Relaxed structures from a DFT study of Al on Si's site at the Si core of the basal 90° Shockley partial in SiC (P63mc)

They can include metastable forms and reference structures, such as a clean host or a free molecule. Learned potentials proposed many of the starting structures, and made any amorphous part.

The defect in the dipole's cell (AlC448Si447, charge +1), relaxed in r2SCAN:
896
Lattice="19.5527 -20.1928 -1.5565 17.7566 20.1928 1.5522 0 0 12.3107" pbc="T T T"
Si 8.973 -2.385 -0.185
C 8.889 -5.502 -0.064
C 17.573 -17.964 -0.018
Si 19.368 -17.342 -0.012
C 19.454 -15.449 -0.012
Si 15.943 -14.789 -0.014
Si 21.244 -14.826 -0.012
C 15.972 -12.9 -0.013
C 21.283 -12.923 -0.013
Si 14.21 -12.265 -0.013
Si 19.513 -12.289 -0.012
Si 24.853 -12.315 -0.02
C 14.206 -10.394 -0.013
C 19.521 -10.396 -0.011
C 24.865 -10.403 -0.014
Si 12.431 -9.784 -0.015
Si 17.743 -9.764 -0.011
Si 23.083 -9.762 -0.011
Si 28.433 -9.767 -0.016
C 12.412 -7.912 -0.02
C 17.721 -7.872 -0.009
C 23.075 -7.85 -0.007
C 28.44 -7.836 -0.009
Si 8.883 -7.35 -0.036
Si 14.171 -7.279 -0.012
Si 19.49 -7.243 -0.008
Si 24.857 -7.21 -0.007
Si 30.231 -7.208 -0.017
C 14.13 -5.403 -0.008
C 19.437 -5.352 -0.004
C 24.829 -5.296 0
C 30.252 -5.285 -0.021
Si 10.644 -4.885 -0.019
Si 5.407 -4.811 -0.022
Si 15.874 -4.747 -0.004
Si 21.202 -4.713 -0.004
Si 32.072 -4.687 -0.014
Si 26.619 -4.639 0.023
C 10.653 -3.054 -0.008
C 5.488 -2.926 -0.019
C 15.776 -2.856 0.005
C 21.092 -2.814 -0.003
C 32.141 -2.774 -0.019
Si 13.989 -2.253 0.006
Si 3.787 -2.238 0.01
Si 19.269 -2.203 0.001
Si 24.686 -2.155 0.024
Si 30.347 -2.111 -0.033
C 13.788 -0.366 0.03
C 19.069 -0.315 0.006
C 24.4 -0.256 0.008
C 36 -0.302 -0.008
C 26.569 -2.706 0.072
C 4.051 -0.346 0.07
Si 5.931 0.242 0.122
Si 11.993 0.229 0.073
Al 27.511 0.536 0.073
Si 9.406 0.204 1.202
C 8.071 -3.027 1.362
C 8.97 2.095 1.413
C 20.228 -17.981 1.53
C 22.119 -15.468 1.528
C 16.805 -15.431 1.524
Si 23.92 -14.854 1.521
Si 18.585 -14.808 1.525
C 13.328 -12.875 1.525
C 18.623 -12.912 1.526
C 23.953 -12.942 1.521
Si 16.859 -12.278 1.526
Si 22.179 -12.299 1.525
C 11.55 -10.405 1.524
C 16.861 -10.396 1.526
C 22.19 -10.398 1.527
C 27.54 -10.413 1.522
Si 9.774 -9.803 1.521
Si 15.086 -9.771 1.526
Si 20.408 -9.765 1.528
Si 25.76 -9.762 1.526
C 9.765 -7.939 1.51
C 15.064 -7.889 1.526
C 20.391 -7.864 1.531
C 25.76 -7.839 1.531
Si 11.53 -7.321 1.525
Si 16.825 -7.255 1.53
Si 22.166 -7.233 1.532
Si 27.546 -7.198 1.534
C 6.255 -5.455 1.515
C 11.509 -5.461 1.529
C 16.773 -5.37 1.534
C 22.119 -5.335 1.536
C 27.549 -5.275 1.546
Si 8.028 -4.875 1.456
Si 13.242 -4.784 1.531
Si 18.527 -4.728 1.535
Si 23.892 -4.692 1.537
Si 29.37 -4.654 1.531
C 2.884 -2.871 1.54
C 13.168 -2.894 1.544
C 18.416 -2.834 1.54
C 23.784 -2.789 1.541
C 29.419 -2.742 1.53
Si 6.371 -2.358 1.526
Si 11.396 -2.309 1.527
Si 16.611 -2.217 1.545
Si 21.945 -2.188 1.54
Si 33.103 -2.171 1.523
C 1.339 -0.317 1.548
C 21.72 -0.297 1.538
C 33.338 -0.276 1.496
Si 19.902 0.328 1.544
Si 35.152 0.339 1.521
Si 29.88 0.441 1.528
C 3.351 2.193 1.55
C 19.74 2.219 1.546
C 30.071 2.315 1.548
Si 5.182 2.794 1.544
Si 10.755 2.756 1.516
Si 16.158 2.822 1.549
Si 21.479 2.87 1.547
Si 31.859 2.908 1.538
C 5.249 4.695 1.535
C 10.69 4.659 1.531
C 16.073 4.712 1.544
C 21.405 4.748 1.547
C 31.922 4.789 1.538
Si 7.057 5.304 1.508
Si 12.472 5.315 1.54
Si 17.841 5.356 1.545
Si 23.155 5.4 1.549
Si 28.434 5.468 1.542
C 7.078 7.226 1.527
C 12.446 7.226 1.541
C 17.801 7.25 1.544
C 23.124 7.277 1.545
C 28.428 7.329 1.539
Si 10.656 7.851 1.538
Si 16.014 7.87 1.543
Si 21.345 7.887 1.544
Si 26.654 7.922 1.544
C 10.658 9.77 1.541
C 16.008 9.765 1.544
C 21.331 9.763 1.542
C 26.645 9.78 1.536
Si 14.229 10.402 1.543
Si 19.559 10.396 1.543
Si 24.868 10.386 1.538
C 14.249 12.31 1.546
C 19.572 12.286 1.543
C 24.866 12.252 1.534
Si 16.039 12.93 1.545
Si 21.347 12.899 1.541
C 16.091 14.826 1.548
C 21.387 14.781 1.542
Si 17.888 15.45 1.548
Si 16.248 17.995 1.55
Si 27.608 -2.111 1.607
C 11.157 -0.42 1.594
C 16.399 -0.331 1.562
Si 3.149 0.302 1.566
Si 14.573 0.285 1.585
Si 24.964 0.52 1.555
C 14.388 2.178 1.552
C 24.969 2.33 1.56
Si 26.72 2.977 1.584
C 26.673 4.835 1.566
C 17.997 17.347 1.554
C 6.744 -0.523 1.758
C 27.934 -0.244 1.778
C 8.277 -0.526 2.471
Si 8.807 -2.356 2.905
Si 8.882 -7.337 3.044
C 8.878 -5.478 3.019
Si 10.617 -4.829 3.05
C 30.762 -0.242 2.997
Si 32.536 0.369 3.04
Si 7.943 2.717 2.972
C 7.955 4.64 3.026
C 17.57 -17.964 3.06
Si 19.365 -17.341 3.066
C 19.451 -15.449 3.065
Si 15.952 -14.778 3.064
Si 21.241 -14.824 3.065
C 15.978 -12.894 3.065
C 21.282 -12.922 3.064
Si 14.211 -12.271 3.066
Si 19.512 -12.289 3.065
Si 24.855 -12.317 3.058
C 14.208 -10.4 3.065
C 19.52 -10.397 3.067
C 24.866 -10.404 3.064
Si 12.434 -9.789 3.062
Si 17.742 -9.766 3.067
Si 23.084 -9.763 3.067
Si 28.433 -9.766 3.064
C 12.419 -7.922 3.058
C 17.72 -7.873 3.069
C 23.074 -7.852 3.07
C 28.44 -7.835 3.073
Si 14.174 -7.28 3.063
Si 19.488 -7.244 3.07
Si 24.855 -7.212 3.071
Si 30.232 -7.208 3.073
C 14.134 -5.404 3.065
C 19.435 -5.353 3.074
C 24.825 -5.301 3.075
C 30.254 -5.285 3.079
Si 5.408 -4.817 3.064
Si 15.874 -4.745 3.073
Si 21.199 -4.715 3.075
Si 32.079 -4.695 3.071
Si 26.613 -4.641 3.079
C 5.493 -2.94 3.072
C 10.575 -2.934 3.057
C 15.773 -2.852 3.081
C 21.085 -2.818 3.077
C 32.162 -2.795 3.073
C 26.551 -2.71 3.087
Si 3.782 -2.248 3.079
Si 13.98 -2.246 3.088
Si 19.265 -2.202 3.08
Si 24.673 -2.162 3.069
Si 30.387 -2.115 3.063
C 3.97 -0.35 3.108
C 13.704 -0.365 3.142
C 19.057 -0.316 3.077
C 24.384 -0.27 3.069
C 35.991 -0.301 3.069
Si 5.764 0.24 3.146
Si 0.499 0.321 3.09
Si 17.251 0.311 3.089
Si 22.518 0.361 3.082
C 6.068 2.13 3.067
C 11.666 2.12 3.087
C 17.078 2.204 3.085
C 22.371 2.245 3.087
C 32.701 2.259 3.069
Si 2.486 2.829 3.091
Si 13.456 2.782 3.091
Si 18.831 2.844 3.083
Si 24.092 2.923 3.122
Si 34.483 2.873 3.072
Si 29.283 3.016 3.097
C 13.381 4.681 3.082
C 18.747 4.729 3.082
C 24.044 4.787 3.094
C 29.304 4.862 3.08
Si 9.76 5.277 3.065
Si 15.16 5.335 3.084
Si 20.504 5.375 3.084
Si 25.794 5.445 3.099
Si 31.075 5.447 3.079
C 9.759 7.206 3.075
C 15.124 7.238 3.083
C 20.467 7.261 3.082
C 25.774 7.309 3.086
Si 7.979 7.858 3.069
Si 13.334 7.86 3.082
Si 18.685 7.879 3.082
Si 23.998 7.905 3.083
Si 29.313 7.926 3.08
C 13.332 9.767 3.082
C 18.673 9.765 3.082
C 23.985 9.769 3.078
Si 11.553 10.417 3.081
Si 16.899 10.399 3.082
Si 22.212 10.391 3.08
C 11.566 12.343 3.084
C 16.918 12.298 3.083
C 22.217 12.27 3.079
Si 18.699 12.918 3.083
Si 23.99 12.87 3.072
Si 13.364 12.952 3.082
C 18.75 14.808 3.085
C 13.404 14.856 3.083
Si 20.537 15.428 3.083
Si 15.216 15.469 3.085
C 15.315 17.369 3.085
Si 18.907 17.979 3.093
Si 11.822 0.22 3.189
C 27.539 2.385 3.154
Si 27.845 0.574 3.481
Si 8.339 0.213 4.293
C 8.056 -3.006 4.496
Si 29.953 0.545 4.484
C 8.797 2.081 4.503
C 20.227 -17.979 4.604
Si 22.036 -17.361 4.609
C 22.118 -15.466 4.602
C 16.805 -15.433 4.603
Si 23.919 -14.853 4.596
Si 18.585 -14.809 4.605
C 13.324 -12.884 4.604
C 18.623 -12.913 4.605
C 23.953 -12.942 4.597
Si 16.859 -12.278 4.605
Si 22.179 -12.299 4.602
C 11.551 -10.405 4.601
C 16.86 -10.395 4.606
C 22.19 -10.398 4.605
C 27.539 -10.415 4.599
Si 9.774 -9.803 4.596
Si 15.086 -9.77 4.604
Si 20.409 -9.764 4.606
Si 25.76 -9.762 4.604
C 9.766 -7.941 4.582
C 15.063 -7.887 4.604
C 20.391 -7.863 4.609
C 25.759 -7.837 4.609
Si 11.529 -7.318 4.588
Si 16.824 -7.255 4.607
Si 22.167 -7.231 4.61
Si 27.543 -7.19 4.613
C 6.256 -5.461 4.596
C 11.507 -5.455 4.582
C 16.772 -5.369 4.611
C 22.122 -5.331 4.614
C 27.531 -5.254 4.625
Si 8.02 -4.866 4.556
Si 13.248 -4.795 4.605
Si 18.526 -4.728 4.614
Si 23.898 -4.685 4.616
Si 29.333 -4.612 4.608
C 2.886 -2.865 4.62
C 13.183 -2.915 4.616
C 18.414 -2.833 4.619
C 23.801 -2.78 4.617
C 29.325 -2.631 4.603
Si 11.415 -2.363 4.628
Si 6.375 -2.299 4.608
Si 16.613 -2.217 4.621
Si 21.945 -2.184 4.616
Si 33.117 -2.174 4.603
C 1.353 -0.318 4.638
C 16.412 -0.33 4.628
C 21.687 -0.3 4.603
C 33.341 -0.28 4.59
Si 14.599 0.288 4.643
Si 19.885 0.328 4.614
Si 35.15 0.339 4.608
Si 25.109 0.384 4.649
C 3.366 2.187 4.633
C 14.403 2.18 4.625
C 19.727 2.219 4.621
C 24.966 2.279 4.645
C 30.143 2.392 4.618
Si 10.685 2.683 4.6
Si 5.202 2.78 4.627
Si 16.166 2.825 4.624
Si 21.466 2.868 4.626
Si 31.893 2.942 4.615
C 10.657 4.618 4.611
C 5.256 4.685 4.615
C 16.077 4.714 4.621
C 21.4 4.749 4.622
C 26.666 4.839 4.645
C 31.941 4.812 4.615
Si 7.064 5.291 4.588
Si 12.455 5.294 4.617
Si 17.844 5.357 4.622
Si 23.146 5.414 4.625
Si 28.43 5.457 4.628
C 7.081 7.218 4.604
C 12.438 7.214 4.618
C 17.803 7.251 4.621
C 23.12 7.286 4.62
C 28.428 7.322 4.62
Si 10.654 7.851 4.614
Si 16.016 7.87 4.621
Si 21.342 7.89 4.621
Si 26.654 7.92 4.622
C 10.658 9.771 4.618
C 16.008 9.765 4.62
C 21.329 9.766 4.619
C 26.644 9.777 4.613
Si 14.23 10.404 4.62
Si 19.558 10.397 4.621
Si 24.869 10.387 4.615
C 14.249 12.313 4.621
C 19.57 12.286 4.621
C 24.867 12.256 4.611
Si 16.039 12.931 4.621
Si 21.346 12.898 4.619
C 16.091 14.827 4.623
C 21.386 14.779 4.62
Si 17.888 15.451 4.624
C 17.996 17.35 4.63
Si 16.246 17.995 4.626
Si 27.372 -2.075 4.673
C 6.593 -0.403 4.688
Si 3.176 0.297 4.665
Si 26.675 2.984 4.675
C 11.028 -0.533 4.838
C 26.872 -0.24 4.814
C 9.484 -0.554 5.513
Si 8.974 -2.385 5.97
C 17.578 -17.964 6.137
Si 19.37 -17.342 6.143
C 19.455 -15.449 6.143
Si 15.943 -14.791 6.141
Si 21.244 -14.826 6.143
C 15.972 -12.902 6.142
C 21.284 -12.923 6.142
Si 14.209 -12.269 6.141
Si 19.513 -12.289 6.143
Si 24.853 -12.315 6.136
C 14.206 -10.397 6.141
C 19.521 -10.396 6.144
C 24.865 -10.403 6.142
Si 12.431 -9.784 6.139
Si 17.743 -9.764 6.144
Si 23.083 -9.762 6.144
Si 28.434 -9.769 6.139
C 12.412 -7.912 6.135
C 17.72 -7.872 6.146
C 23.074 -7.85 6.148
C 28.442 -7.84 6.145
Si 8.883 -7.35 6.119
Si 14.172 -7.278 6.143
Si 19.489 -7.243 6.148
Si 24.856 -7.209 6.15
Si 30.233 -7.212 6.136
C 8.889 -5.502 6.092
C 14.131 -5.402 6.148
C 30.258 -5.292 6.131
Si 10.644 -4.884 6.136
Si 5.407 -4.811 6.133
Si 32.078 -4.692 6.141
C 10.653 -3.054 6.147
C 5.488 -2.926 6.136
C 32.158 -2.785 6.134
Si 30.373 -2.112 6.121
C 24.226 -0.269 6.133
C 35.999 -0.303 6.143
C 30.651 -0.219 6.068
Si 32.498 0.373 6.116
C 11.693 2.121 6.143
C 32.7 2.258 6.149
Si 7.954 2.721 6.091
C 7.959 4.643 6.126
Si 9.761 5.28 6.145
Si 7.979 7.858 6.146
C 19.435 -5.352 6.152
C 24.827 -5.295 6.157
Si 15.875 -4.746 6.152
Si 21.199 -4.713 6.153
Si 26.616 -4.632 6.185
C 15.777 -2.855 6.161
C 21.084 -2.815 6.156
C 26.559 -2.695 6.242
Si 13.99 -2.252 6.161
Si 3.787 -2.238 6.165
Si 19.265 -2.2 6.158
Si 24.64 -2.128 6.181
C 13.791 -0.365 6.187
C 4.051 -0.346 6.225
C 19.057 -0.314 6.164
Si 11.994 0.229 6.228
Si 0.493 0.323 6.163
Si 17.242 0.311 6.173
Si 22.485 0.349 6.151
C 6.098 2.139 6.183
C 17.074 2.204 6.166
C 22.35 2.244 6.159
C 27.517 2.356 6.219
Si 13.469 2.794 6.155
Si 18.829 2.842 6.164
Si 24.066 2.938 6.163
Si 34.483 2.87 6.154
Si 29.272 2.954 6.17
C 13.386 4.687 6.157
C 18.746 4.728 6.162
C 24.032 4.803 6.158
C 29.295 4.825 6.163
Si 15.163 5.338 6.159
Si 20.504 5.374 6.163
Si 31.067 5.432 6.156
Si 25.785 5.451 6.175
C 9.76 7.208 6.152
C 15.127 7.239 6.159
C 20.467 7.261 6.16
C 25.771 7.314 6.163
Si 13.336 7.858 6.156
Si 18.685 7.879 6.161
Si 23.996 7.906 6.16
Si 29.313 7.928 6.156
C 13.335 9.765 6.157
C 18.673 9.765 6.16
C 23.984 9.771 6.155
Si 11.556 10.412 6.157
Si 16.899 10.399 6.16
Si 22.211 10.392 6.158
C 11.573 12.331 6.16
C 16.917 12.298 6.16
C 22.216 12.27 6.157
Si 13.367 12.948 6.161
Si 18.698 12.919 6.16
Si 23.99 12.867 6.152
C 13.412 14.849 6.163
C 18.75 14.809 6.162
Si 20.537 15.43 6.162
Si 15.22 15.466 6.163
C 15.324 17.366 6.164
Si 18.908 17.98 6.172
Si 5.93 0.242 6.277
Si 27.167 0.541 6.524
Si 9.407 0.204 7.357
C 8.07 -3.027 7.517
Si 8.028 -4.875 7.612
Si 25.079 0.535 7.577
C 8.97 2.095 7.568
C 20.228 -17.981 7.686
C 22.119 -15.468 7.683
C 16.808 -15.43 7.678
Si 23.92 -14.854 7.677
Si 18.587 -14.807 7.68
C 13.328 -12.875 7.68
C 18.624 -12.912 7.681
C 23.953 -12.943 7.676
Si 16.859 -12.278 7.68
Si 22.179 -12.299 7.68
C 11.551 -10.403 7.679
C 16.861 -10.395 7.681
C 22.19 -10.398 7.683
C 27.54 -10.414 7.677
Si 9.774 -9.802 7.676
Si 15.086 -9.771 7.68
Si 20.408 -9.764 7.684
Si 25.76 -9.763 7.681
C 9.765 -7.939 7.665
C 15.064 -7.889 7.681
C 20.39 -7.864 7.686
C 25.761 -7.84 7.686
Si 11.53 -7.321 7.68
Si 16.825 -7.255 7.685
Si 22.166 -7.232 7.688
Si 27.549 -7.201 7.687
C 6.255 -5.455 7.67
C 11.509 -5.461 7.685
C 16.774 -5.369 7.69
C 22.117 -5.335 7.692
C 27.557 -5.282 7.696
Si 13.242 -4.784 7.686
Si 18.527 -4.727 7.692
Si 23.889 -4.686 7.694
Si 29.383 -4.665 7.684
C 2.884 -2.871 7.696
C 13.169 -2.894 7.699
C 18.417 -2.832 7.699
C 23.772 -2.789 7.701
C 29.453 -2.766 7.681
Si 6.371 -2.358 7.681
Si 11.396 -2.309 7.683
Si 16.613 -2.216 7.703
Si 21.938 -2.18 7.698
Si 33.113 -2.175 7.678
Si 27.661 -2.108 7.747
C 11.157 -0.42 7.749
C 1.337 -0.317 7.704
C 16.402 -0.33 7.723
C 21.689 -0.296 7.702
C 33.353 -0.28 7.651
Si 3.148 0.302 7.721
Si 14.575 0.286 7.744
Si 19.895 0.328 7.706
Si 35.157 0.338 7.676
Si 29.937 0.396 7.658
C 3.351 2.193 7.705
C 14.389 2.178 7.709
C 19.731 2.219 7.703
C 30.089 2.29 7.702
C 24.916 2.388 7.708
Si 5.181 2.794 7.699
Si 10.755 2.756 7.671
Si 16.159 2.822 7.706
Si 21.471 2.867 7.702
Si 31.864 2.899 7.691
Si 26.665 3.003 7.743
C 5.249 4.695 7.69
C 10.691 4.659 7.687
C 16.073 4.712 7.701
C 21.401 4.749 7.703
C 31.923 4.784 7.693
C 26.667 4.855 7.719
Si 7.057 5.304 7.664
Si 12.472 5.314 7.696
Si 17.842 5.355 7.701
Si 23.149 5.408 7.706
Si 28.429 5.468 7.696
C 7.078 7.226 7.682
C 12.446 7.225 7.696
C 17.802 7.25 7.7
C 23.121 7.284 7.701
C 28.428 7.33 7.694
Si 10.656 7.851 7.693
Si 16.015 7.87 7.699
Si 21.343 7.889 7.7
Si 26.653 7.925 7.698
C 10.659 9.769 7.696
C 16.008 9.765 7.699
C 21.329 9.765 7.697
C 26.645 9.782 7.69
Si 14.23 10.401 7.698
Si 19.558 10.397 7.698
Si 24.867 10.386 7.694
C 14.25 12.309 7.7
C 19.571 12.287 7.699
C 24.865 12.252 7.689
Si 16.039 12.93 7.7
Si 21.346 12.9 7.696
C 16.092 14.825 7.702
C 21.387 14.781 7.697
Si 17.888 15.45 7.703
C 17.998 17.347 7.708
Si 16.25 17.994 7.703
C 28.177 -0.248 7.847
C 6.744 -0.523 7.913
C 8.276 -0.526 8.626
Si 8.807 -2.356 9.061
Si 7.943 2.717 9.127
C 17.57 -17.963 9.218
Si 19.365 -17.341 9.223
C 19.452 -15.448 9.22
Si 15.955 -14.775 9.217
Si 21.242 -14.824 9.22
C 15.98 -12.892 9.22
C 21.282 -12.922 9.219
Si 14.213 -12.267 9.219
Si 19.512 -12.288 9.221
Si 24.855 -12.317 9.213
C 14.209 -10.397 9.219
C 19.52 -10.396 9.222
C 24.866 -10.404 9.219
Si 12.434 -9.788 9.218
Si 17.742 -9.765 9.222
Si 23.084 -9.763 9.222
Si 28.433 -9.768 9.219
C 12.419 -7.922 9.214
C 17.72 -7.873 9.224
C 23.075 -7.851 9.225
C 28.442 -7.838 9.227
Si 8.882 -7.337 9.2
Si 14.174 -7.28 9.218
Si 19.489 -7.243 9.226
Si 24.856 -7.211 9.225
Si 30.234 -7.212 9.229
C 8.878 -5.477 9.175
C 14.134 -5.403 9.221
C 19.436 -5.352 9.23
C 24.828 -5.3 9.227
C 30.26 -5.294 9.236
Si 5.407 -4.817 9.219
Si 10.617 -4.829 9.205
Si 15.874 -4.745 9.229
Si 21.2 -4.712 9.232
Si 32.084 -4.699 9.226
Si 26.618 -4.644 9.219
C 5.493 -2.94 9.227
C 10.575 -2.934 9.212
C 15.773 -2.852 9.238
C 21.088 -2.815 9.24
C 32.175 -2.801 9.229
C 26.567 -2.723 9.207
Si 3.782 -2.248 9.235
Si 13.98 -2.246 9.244
Si 19.269 -2.202 9.24
Si 24.686 -2.129 9.202
Si 30.407 -2.118 9.219
C 19.067 -0.315 9.247
C 35.99 -0.301 9.23
C 24.394 -0.241 9.166
C 30.809 -0.248 9.164
Si 0.498 0.321 9.247
Si 22.563 0.359 9.21
Si 32.559 0.366 9.202
C 6.068 2.13 9.222
C 11.666 2.12 9.243
C 17.08 2.204 9.244
C 22.363 2.245 9.242
C 32.712 2.259 9.225
Si 2.486 2.829 9.247
Si 13.457 2.782 9.248
Si 18.833 2.843 9.241
Si 34.488 2.874 9.227
Si 29.284 3.01 9.231
C 7.955 4.64 9.181
C 13.381 4.681 9.237
C 18.748 4.729 9.241
C 29.304 4.859 9.229
Si 9.76 5.277 9.221
Si 15.16 5.335 9.24
Si 20.506 5.374 9.241
Si 31.075 5.446 9.231
C 9.76 7.206 9.23
C 15.125 7.238 9.238
C 20.468 7.261 9.239
C 25.771 7.321 9.239
Si 7.979 7.858 9.225
Si 13.335 7.859 9.237
Si 18.686 7.879 9.238
Si 23.995 7.908 9.239
Si 29.314 7.929 9.232
C 13.333 9.766 9.238
C 18.673 9.765 9.237
C 23.983 9.772 9.234
Si 11.554 10.415 9.236
Si 16.899 10.399 9.238
Si 22.211 10.392 9.236
C 11.568 12.34 9.238
C 16.917 12.298 9.239
C 22.216 12.271 9.235
Si 13.365 12.949 9.238
Si 18.698 12.918 9.238
Si 23.989 12.87 9.228
C 18.75 14.808 9.241
C 13.408 14.851 9.238
Si 20.536 15.428 9.239
Si 15.219 15.467 9.24
C 15.322 17.366 9.241
Si 18.906 17.979 9.248
C 3.969 -0.35 9.264
C 13.704 -0.365 9.299
Si 5.764 0.24 9.301
Si 11.823 0.22 9.345
Si 17.257 0.312 9.252
C 27.534 2.381 9.278
Si 24.077 2.935 9.253
C 24.037 4.803 9.254
Si 25.785 5.46 9.251
Si 27.868 0.561 9.517
Si 8.339 0.213 10.449
Si 29.968 0.566 10.609
C 9.766 -7.941 10.738
Si 11.528 -7.318 10.744
C 11.507 -5.455 10.738
Si 8.019 -4.866 10.711
C 8.056 -3.006 10.651
C 29.327 -2.638 10.748
Si 25.163 0.392 10.727
C 8.797 2.081 10.658
Si 7.064 5.291 10.743
C 20.227 -17.979 10.76
Si 22.036 -17.361 10.765
C 22.118 -15.466 10.758
C 16.804 -15.431 10.758
Si 23.919 -14.853 10.752
Si 18.585 -14.808 10.76
C 13.33 -12.874 10.759
C 18.623 -12.912 10.76
C 23.953 -12.942 10.752
Si 16.859 -12.277 10.76
Si 22.178 -12.299 10.757
C 11.551 -10.404 10.757
C 16.86 -10.394 10.761
C 22.19 -10.398 10.76
C 27.539 -10.414 10.755
Si 9.774 -9.803 10.752
Si 15.086 -9.769 10.759
Si 20.409 -9.763 10.761
Si 25.76 -9.762 10.758
C 15.063 -7.887 10.759
C 20.393 -7.861 10.764
C 25.759 -7.838 10.764
Si 16.824 -7.255 10.763
Si 22.17 -7.229 10.765
Si 27.543 -7.191 10.766
C 6.256 -5.461 10.752
C 16.773 -5.37 10.767
C 22.128 -5.327 10.768
C 27.532 -5.257 10.773
Si 13.248 -4.795 10.76
Si 18.526 -4.728 10.769
Si 23.906 -4.678 10.767
Si 29.335 -4.616 10.758
C 2.886 -2.865 10.776
C 13.183 -2.916 10.771
C 18.415 -2.834 10.776
C 23.824 -2.765 10.77
Si 11.415 -2.363 10.783
Si 6.374 -2.299 10.764
Si 16.613 -2.218 10.777
Si 21.965 -2.184 10.772
Si 33.116 -2.173 10.762
Si 27.376 -2.099 10.786
C 6.592 -0.403 10.843
C 1.353 -0.317 10.795
C 16.413 -0.331 10.786
C 21.751 -0.296 10.768
C 26.873 -0.296 10.779
C 33.34 -0.278 10.764
Si 3.176 0.297 10.821
Si 14.599 0.287 10.8
Si 19.915 0.329 10.778
Si 35.15 0.34 10.772
C 3.365 2.187 10.789
C 14.404 2.18 10.781
C 19.737 2.218 10.782
C 24.981 2.285 10.776
C 30.149 2.409 10.762
Si 10.685 2.684 10.755
Si 5.202 2.78 10.782
Si 16.167 2.825 10.78
Si 21.476 2.866 10.777
Si 31.899 2.95 10.762
Si 26.688 3.002 10.803
C 10.657 4.618 10.766
C 5.256 4.685 10.77
C 16.077 4.714 10.778
C 21.404 4.748 10.782
C 31.946 4.819 10.768
C 26.667 4.854 10.784
Si 12.454 5.295 10.773
Si 17.844 5.357 10.778
Si 23.15 5.413 10.784
Si 28.433 5.466 10.775
C 7.081 7.218 10.759
C 12.438 7.214 10.774
C 17.803 7.251 10.777
C 23.121 7.286 10.781
C 28.43 7.329 10.772
Si 10.654 7.851 10.77
Si 16.016 7.87 10.776
Si 21.343 7.89 10.778
Si 26.654 7.922 10.776
C 10.659 9.77 10.774
C 16.008 9.765 10.776
C 21.329 9.766 10.775
C 26.644 9.779 10.769
Si 14.23 10.404 10.776
Si 19.558 10.397 10.776
Si 24.869 10.388 10.771
C 14.249 12.312 10.778
C 19.57 12.286 10.777
C 24.867 12.257 10.766
Si 16.039 12.931 10.778
Si 21.345 12.899 10.775
C 16.091 14.826 10.78
C 21.386 14.779 10.776
Si 17.888 15.451 10.78
C 17.997 17.35 10.786
Si 16.246 17.995 10.783
C 11.027 -0.533 10.993
C 9.484 -0.554 11.668
C 30.58 -0.205 12.241
Si 7.954 2.721 12.246
Si 0.494 0.323 12.321
Si 17.247 0.311 12.326
Si 22.537 0.367 12.316
Si 32.481 0.385 12.28
C 6.099 2.139 12.338
C 11.693 2.121 12.298
C 17.078 2.203 12.322
C 22.377 2.247 12.32
C 32.691 2.265 12.305
C 27.545 2.437 12.334
Si 13.469 2.794 12.311
Si 18.833 2.842 12.32
Si 24.1 2.922 12.298
Si 34.48 2.872 12.31
Si 29.286 3 12.308
C 7.959 4.643 12.281
C 13.386 4.687 12.312
C 18.748 4.728 12.318
C 24.047 4.787 12.32
C 29.311 4.856 12.313
Si 9.761 5.28 12.3
Si 15.163 5.338 12.314
Si 20.505 5.373 12.318
Si 25.797 5.446 12.328
Si 31.077 5.447 12.308
C 9.76 7.208 12.308
C 15.126 7.24 12.314
C 20.467 7.26 12.317
C 25.775 7.31 12.319
Si 7.979 7.858 12.302
Si 13.336 7.858 12.312
Si 18.685 7.878 12.316
Si 23.999 7.905 12.317
Si 29.315 7.929 12.311
C 13.334 9.765 12.313
C 18.673 9.765 12.315
C 23.985 9.77 12.311
Si 11.555 10.412 12.314
Si 16.899 10.399 12.315
Si 22.212 10.391 12.313
C 11.572 12.332 12.318
C 16.917 12.298 12.317
C 22.217 12.27 12.312
Si 13.367 12.948 12.319
Si 18.699 12.919 12.316
Si 23.99 12.868 12.307
C 18.75 14.809 12.318
C 13.411 14.851 12.322
Si 20.537 15.43 12.318
Si 15.22 15.467 12.32
C 15.323 17.367 12.323
Si 18.908 17.98 12.329
